Relaxed point defects in Hf4Pt2In5 (P2/m)

Each is one defect in a periodic cell, named by the atoms that it adds and removes. Nearby atoms may have rearranged, and its site needn't be the most stable one. Unless it was free, the lattice is the bulk crystal's, which may come from another functional.

One Hf vacancy (Hf23In30Pt12), relaxed in r2SCAN:
65
Lattice="-6.9181 0 -9.284 7.5634 9.9214 0.0212 -13.8362 -19.8428 -18.5681" pbc="T T T"
In -13.122 -11.607 -24.776
Pt -17.833 -18.145 -24.46
Hf -15.79 -13.241 -24.061
Hf -15.599 -16.569 -23.619
Hf -11.496 -9.921 -22.659
Pt -9.179 -8.496 -21.884
Pt -9.198 -4.756 -21.933
In -13.838 -14.821 -21.634
In -13.861 -11.702 -21.638
Hf -8.497 -6.608 -20.071
In -11.117 -14.885 -19.799
In -11.122 -11.589 -19.786
In -11.122 -8.254 -19.786
Hf -8.444 -9.921 -19.729
Hf -8.508 -3.293 -19.745
In -13.789 -18.224 -18.555
In -13.834 -14.885 -18.566
In -6.302 -1.673 -18.525
Hf -11.639 -9.921 -17.36
Hf -11.628 -16.61 -17.305
In -8.989 -11.59 -17.32
In -8.989 -8.253 -17.32
In -9.004 -4.943 -17.32
Hf -11.625 -13.247 -17.047
In -6.204 -8.236 -15.492
In -6.286 -5.041 -15.484
In -6.25 -1.589 -15.488
Pt -10.919 -15.144 -15.206
Pt -10.9 -11.364 -15.206
Pt -10.9 -8.479 -15.206
Hf -8.872 -6.602 -14.777
Hf -8.625 -9.921 -14.322
Hf -8.681 -3.274 -14.335
Hf -4.527 -3.319 -13.53
Hf -4.321 -6.649 -13.083
Hf -4.289 0 -13.057
Pt -2.278 -1.893 -12.647
Pt -2.278 1.893 -12.647
Pt -2.28 4.756 -12.649
In -6.943 -8.141 -12.354
In -6.92 -5.022 -12.35
In -6.902 -1.583 -12.337
Hf -1.538 0 -10.831
Hf -1.578 6.608 -10.787
In -4.199 -4.958 -10.515
In -4.197 -1.62 -10.513
In -4.197 1.62 -10.513
Hf -1.59 3.293 -10.461
In -6.916 -4.958 -9.282
In -6.871 -1.619 -9.27
In 0.616 1.673 -9.241
In -2.204 -1.514 -8.055
In -2.204 1.514 -8.055
Hf -4.71 -3.232 -8.021
In -2.086 4.943 -8.036
Hf -4.707 -6.596 -7.763
In 0.668 1.589 -6.204
In 0.632 5.041 -6.2
Pt -4.001 -4.699 -5.922
Pt -3.996 -1.698 -5.892
Hf -1.864 0 -5.439
Hf 2.391 3.319 -4.246
Hf 2.597 6.649 -3.799
Pt 4.657 8.496 -3.316
In 0.016 1.583 -3.053

One Pt vacancy (Hf24In30Pt11), relaxed in r2SCAN:
65
Lattice="-6.9181 0 -9.284 7.5634 9.9214 0.0212 -13.8362 -19.8428 -18.5681" pbc="T T T"
In -13.136 -11.567 -24.779
Hf -15.712 -16.537 -23.875
Hf -15.537 -13.228 -23.827
Hf -11.375 -9.896 -22.667
Pt -9.267 -8.268 -22.097
Pt -9.194 -4.873 -21.892
In -13.89 -14.935 -21.631
In -13.873 -11.522 -21.629
Hf -8.508 -9.903 -19.923
Hf -8.508 -6.632 -19.923
In -11.129 -14.959 -19.817
In -11.149 -11.509 -19.847
In -11.14 -8.268 -19.83
Hf -8.503 -3.32 -19.799
In -13.819 -18.189 -18.559
In -13.83 -14.976 -18.562
In -6.27 -1.638 -18.542
Hf -11.61 -13.262 -17.34
In -8.973 -11.551 -17.278
In -8.944 -8.268 -17.278
In -8.973 -4.985 -17.278
Hf -11.608 -9.944 -17.171
Hf -11.592 -16.577 -17.113
In -6.218 -4.969 -15.495
In -6.224 -1.634 -15.484
In -6.174 -8.268 -15.444
Pt -10.894 -14.792 -15.178
Pt -10.903 -11.736 -15.201
Pt -10.905 -8.268 -15.195
Hf -8.729 -9.935 -14.55
Hf -8.729 -6.601 -14.55
Hf -8.619 -3.307 -14.543
Hf -4.457 -6.64 -13.383
Hf -4.469 -0.021 -13.313
Hf -4.558 -3.315 -13.223
Pt -2.285 -1.742 -12.621
Pt -2.291 1.654 -12.647
Pt -2.285 5.049 -12.621
In -6.931 -8.268 -12.348
In -6.955 -5.014 -12.345
In -6.972 -1.601 -12.347
In -4.231 -5.026 -10.563
Hf -1.556 0.001 -10.642
Hf -1.556 3.306 -10.642
In -4.211 -1.577 -10.533
In -4.21 1.654 -10.516
Hf -1.585 6.627 -10.515
In -6.912 -1.56 -9.278
In 0.648 4.945 -9.258
In 0.63 1.654 -9.234
Hf -4.691 -3.274 -8.056
In -2.054 -1.635 -8
In -2.121 1.654 -7.968
In -2.054 4.943 -8
Hf -4.69 -6.592 -7.887
Hf -4.674 0.041 -7.829
In 0.659 1.654 -6.184
In 0.694 4.941 -6.2
Pt -3.985 -4.8 -5.917
Pt -3.976 -1.743 -5.894
Hf -1.876 0.001 -5.307
Hf 2.449 3.328 -4.029
Hf 2.36 6.623 -3.939
Pt 4.642 8.181 -3.324
In -0.046 1.654 -3.079

One In vacancy (Hf24In29Pt12), relaxed in r2SCAN:
65
Lattice="-6.9181 0 -9.284 7.5634 9.9214 0.0212 -13.8362 -19.8428 -18.5681" pbc="T T T"
In -13.177 -11.618 -24.745
Pt -17.85 -18.189 -24.506
Hf -15.533 -16.574 -23.864
Hf -15.799 -13.235 -23.794
Hf -11.494 -9.883 -22.535
Pt -9.177 -8.268 -21.893
Pt -9.202 -5.258 -21.91
In -13.85 -14.839 -21.654
In -13.863 -11.608 -21.663
Hf -8.51 -3.294 -20.149
In -11.094 -8.268 -19.851
In -11.131 -14.812 -19.817
In -11.106 -11.608 -19.809
Hf -8.398 -9.902 -19.742
Hf -8.398 -6.634 -19.742
In -13.836 -14.705 -18.568
In -13.836 -11.645 -18.568
Hf -11.711 -16.555 -17.373
In -8.978 -11.646 -17.298
Hf -11.587 -9.893 -17.345
In -8.821 -8.268 -17.3
In -8.978 -4.89 -17.298
Hf -11.599 -13.215 -16.966
In -6.218 -8.268 -15.678
In -6.259 -4.918 -15.461
In -6.246 -1.686 -15.452
Pt -10.907 -15.18 -15.205
Pt -10.902 -11.306 -15.188
Pt -10.883 -8.268 -15.232
Hf -8.614 -9.882 -14.595
Hf -8.614 -6.654 -14.595
Hf -8.881 -3.301 -14.51
Hf -4.576 -6.653 -13.251
Hf -4.31 -3.314 -13.321
Hf -4.577 0.04 -13.236
Pt -2.288 -1.385 -12.643
Pt -2.308 1.654 -12.599
Pt -2.288 4.692 -12.643
In -6.945 -4.928 -12.379
In -6.932 -1.697 -12.37
In -7.016 -8.268 -12.341
Hf -1.592 6.601 -10.865
In -4.187 -4.927 -10.525
In -4.213 -1.724 -10.533
Hf -1.604 0.028 -10.486
In -4.37 1.654 -10.531
Hf -1.604 3.279 -10.486
In -6.918 -8.268 -9.284
In -6.918 -4.891 -9.284
In -6.918 -1.831 -9.284
Hf -4.669 -6.643 -8.061
Hf -4.793 0.02 -8.089
In -2.085 -1.687 -8.022
In -2.096 1.654 -7.98
In -2.085 4.994 -8.022
Hf -4.681 -3.321 -7.682
In 0.744 1.654 -6.205
In 0.673 4.993 -6.168
Pt -3.984 -5.23 -5.904
Pt -3.989 -1.356 -5.921
Hf -1.697 0.038 -5.296
Hf 2.342 3.268 -3.952
Hf 2.609 6.621 -4.037
Pt 4.634 8.565 -3.342
In -0.054 1.654 -2.869

One interstitial O atom (Hf20In25OPt10), relaxed in r2SCAN with the lattice free:
56
Lattice="7.5087 6.7494 0.0777 0.5879 6.7305 -9.2102 -0.5915 10.1471 9.2466" pbc="T T T"
In 5.341 11.71 -7.938
In 0.682 5.049 -6.187
In 0.579 8.379 -6.152
Pt 3.489 8.805 -5.96
Pt 3.508 11.8 -5.799
Hf 5.789 10.12 -5.247
Hf 5.677 13.418 -4.883
Hf 2.449 6.822 -4.28
Hf 2.337 10.121 -3.916
Hf 2.531 13.417 -3.671
Pt 4.618 8.44 -3.364
Pt 4.598 15.417 -3.276
Pt 4.636 11.436 -3.204
In 7.546 11.861 -3.011
In 7.444 15.191 -2.976
In 7.434 18.486 -2.974
Hf 5.148 13.456 -1.446
In 2.671 5.165 -1.308
Hf 5.252 6.786 -1.194
In 2.784 8.53 -1.225
In 2.667 15.351 -1.21
In 2.77 11.551 -1.116
Hf 5.298 16.892 -1.104
Hf 5.803 10.059 -1.05
In 0.081 1.034 0.036
O 0.015 3.38 -0.015
In 0.069 8.676 0.029
In 0.013 11.819 0.003
In 7.457 12.476 0.011
In 7.465 21.712 0.054
Hf 1.735 3.451 1.096
Hf 2.286 6.724 1.241
Hf 2.237 13.495 1.187
In 4.764 18.837 1.2
In 4.83 11.896 1.287
In 4.867 15.037 1.294
In 4.867 8.345 1.355
Hf 2.386 16.932 1.529
Hf 2.299 10.088 1.59
In 0.047 5.193 3.109
In 0.049 8.35 3.081
In 0.1 11.901 3.057
Pt 2.929 8.086 3.426
Pt 2.943 12.076 3.379
Pt 2.937 14.97 3.36
Hf 5.01 10.131 3.808
Hf 5.003 16.971 3.754
Hf 5.117 13.546 4.315
Hf 1.829 10.111 4.979
Hf 1.936 13.526 5.485
Pt 4.003 11.581 5.914
Pt 4.018 15.571 5.868
In 6.897 15.307 6.212
In 6.9 18.464 6.185
Hf 4.647 13.569 7.703
In 2.117 11.761 8.006

One interstitial H atom (HHf12In15Pt6), relaxed in r2SCAN with the lattice free:
34
Lattice="-7.5111 0.003 0.0218 0.6934 -0.0048 -9.3407 0.004 -9.9384 -0.0049" pbc="T T T"
H -2.626 -9.929 -8.788
Hf -4.484 -0.025 -8.221
In -1.989 -4.992 -8.061
Hf -4.641 -3.304 -8.139
In -1.902 -7.99 -8
In -1.914 -1.925 -7.962
Hf -4.588 -6.627 -7.748
In -6.716 -1.653 -6.31
In -6.778 -8.249 -6.231
In -6.812 -5.017 -6.246
Pt -3.872 -8.586 -5.996
Pt -3.902 -4.694 -5.964
Pt -3.886 -1.645 -6.006
Hf -1.605 -0.048 -5.272
Hf -1.898 -6.61 -5.216
Hf -1.601 -3.289 -5.247
Hf -4.923 -6.625 -4.134
Hf -5.207 -3.283 -4.077
Hf -5.206 -0.039 -4.074
Pt -2.917 -8.575 -3.401
Pt -2.931 -4.707 -3.399
Pt -2.919 -1.642 -3.371
In -0.029 -8.256 -3.108
In -0.008 -5.029 -3.104
In -0.089 -1.638 -3.019
Hf -2.253 -6.638 -1.61
In -4.898 -8.153 -1.362
In -4.905 -1.759 -1.385
In -4.856 -5.011 -1.307
Hf -2.21 -3.299 -1.251
Hf -2.384 -0.021 -1.134
In -0.011 -8.274 -0.015
In -0.015 -5.073 -0.025
In -0.026 -1.572 -0.01
